Relaxed point defects in InSe (C2/m)

Each is one defect in a periodic cell, named by the atoms that it adds and removes. Nearby atoms may have rearranged, and its site needn't be the most stable one. Unless it was free, the lattice is the bulk crystal's, which may come from another functional.

One interstitial H atom (HIn24Se24, charge +1), relaxed in r2SCAN+rVV10:
49
Lattice="-8.6365 6.017 -0.3309 -2.092 4.0114 10.0206 8.6365 10.0284 0.3309" pbc="T T T"
In -2.431 3.997 0.585
In -2.442 8.014 0.569
In -2.484 12.019 0.573
In 6.186 10.033 0.91
Se -1.01 1.996 1.579
Se -1.014 6.012 1.566
Se -1.036 10.035 1.579
Se -1.047 14.035 1.573
Se -6.59 6.049 1.723
In -4.855 4.057 1.9
In -4.856 8.059 1.913
Se 2.032 4.03 2.044
Se 2.031 8.053 2.056
Se 2.035 12.069 2.121
In 3.768 10.038 2.242
In 3.751 6.031 2.262
In -2.055 6.035 4.044
In -2.107 14.043 4.04
In -2.076 10.043 4.065
Se -3.808 4.034 4.35
Se -3.807 8.028 4.362
Se -3.825 12.042 4.374
In 6.543 12.043 4.37
Se 4.816 10.045 4.692
Se -6.899 10.014 5.316
In -8.668 8.058 5.59
Se 1.73 12.008 5.649
Se 1.667 16.027 5.641
Se 1.735 8.005 5.651
In -0.008 6.011 5.944
In -0.015 9.995 5.947
In -0.041 13.973 5.918
In -5.573 5.987 7.46
In -5.871 10.025 7.765
In -5.877 14.005 7.779
Se -4.091 8.04 7.983
Se -4.139 12.007 7.975
Se -4.146 16.007 7.982
In 2.749 11.971 8.102
Se 4.529 13.947 8.31
Se -1.066 6.011 8.425
Se -1.071 10.024 8.428
Se -1.092 13.977 8.41
Se -1.071 18.106 8.415
In -8.26 10.075 9.143
H 1.796 16.021 9.199
In 0.345 8.028 9.451
In 0.359 11.995 9.478
In -0.062 16.038 9.554

One interstitial H atom (HIn24Se24, charge -1), loosely relaxed in r2SCAN+rVV10:
49
Lattice="-8.6365 6.017 -0.3309 -2.092 4.0114 10.0206 8.6365 10.0284 0.3309" pbc="T T T"
In -2.385 3.961 0.588
In -2.466 7.991 0.569
In -2.453 12.028 0.602
In 6.254 10.074 0.939
Se -0.847 2.009 1.516
Se -1.017 6.033 1.601
Se -1.026 10.004 1.559
Se -1.031 14.026 1.616
Se -6.533 5.983 1.726
In -4.875 8.024 1.912
In -4.778 3.888 1.999
Se 2.058 4.046 2.047
Se 1.944 12.057 2.032
Se 2.109 8.101 2.068
In 3.772 6.06 2.266
In 3.866 10.21 2.342
H 4.94 12.056 2.873
In -2.042 10.029 4.046
In -2.078 6.084 4.079
In -2.077 13.994 4.091
In 6.27 12.061 4.229
Se -3.817 8.087 4.357
Se -3.804 11.987 4.378
Se -3.892 4.237 4.496
Se 4.771 9.853 4.839
Se -7.004 9.968 5.317
In -8.875 8.012 5.507
Se 1.738 7.99 5.674
Se 1.771 12.011 5.679
Se 1.629 16.082 5.658
In 0.016 10.014 5.947
In 0 14.003 5.948
In -0.026 6.008 5.959
In -5.934 9.959 7.768
In -5.867 14.005 7.794
Se -4.171 7.985 7.96
Se -4.182 11.963 7.97
Se -4.142 16.006 8.015
In 2.776 12.01 8.15
In 2.711 16.032 8.107
Se 4.466 14.033 8.324
Se -1.061 6.017 8.44
Se -1.038 10.035 8.431
Se -1.061 14.017 8.429
Se -1.144 18.049 8.423
In -8.329 9.99 9.135
In 0.355 8.021 9.459
In 0.368 12.053 9.492
In 0.297 16.071 9.459

One interstitial H atom (HIn24Se24, atomic moments summing to 0.6 μB), relaxed in r2SCAN+rVV10:
49
Lattice="-8.6365 6.017 -0.3309 -2.092 4.0114 10.0206 8.6365 10.0284 0.3309" pbc="T T T"
In -2.461 3.999 0.578
In -2.462 8.017 0.596
In -2.482 12.019 0.599
In 6.186 10.009 0.918
Se -1.065 2 1.62
Se -1.05 6.018 1.613
Se -1.057 10.027 1.624
Se -6.622 6.053 1.684
Se -1.078 14.011 1.658
In -4.892 4.058 1.884
In -4.891 8.049 1.92
Se 1.993 4.02 2.045
Se 2.051 12.052 2.02
Se 2.033 8.05 2.058
In 3.77 10.04 2.248
In 3.726 6.011 2.254
In -2.092 6.028 4.072
In -2.117 10.048 4.099
In -2.181 13.999 4.099
Se -3.895 4.066 4.351
Se -3.849 8.022 4.382
Se -3.919 11.999 4.387
In 6.472 12.07 4.411
Se 4.769 10.041 4.715
Se -6.939 10.007 5.331
Se 1.439 16.028 5.533
In -8.752 8.073 5.623
Se 1.701 8.015 5.668
Se 1.702 12.028 5.662
In -0.031 6.009 5.958
In -0.035 10.023 5.972
In -0.123 13.96 5.961
In -5.201 5.984 7.024
In -5.854 10.023 7.773
In -5.898 14.012 7.796
Se -4.15 12.041 8.003
Se -4.156 15.984 8.009
Se -3.993 8.184 8.057
In 2.791 11.999 8.104
Se -1.091 6.014 8.431
Se 4.659 13.823 8.394
Se -1.049 10.066 8.463
Se -1.045 14.022 8.48
Se -1.016 18.038 8.473
H 2.063 16 8.973
In -8.26 10.068 9.114
In 0.306 16.031 9.434
In 0.321 8.027 9.455
In 0.406 12.03 9.482
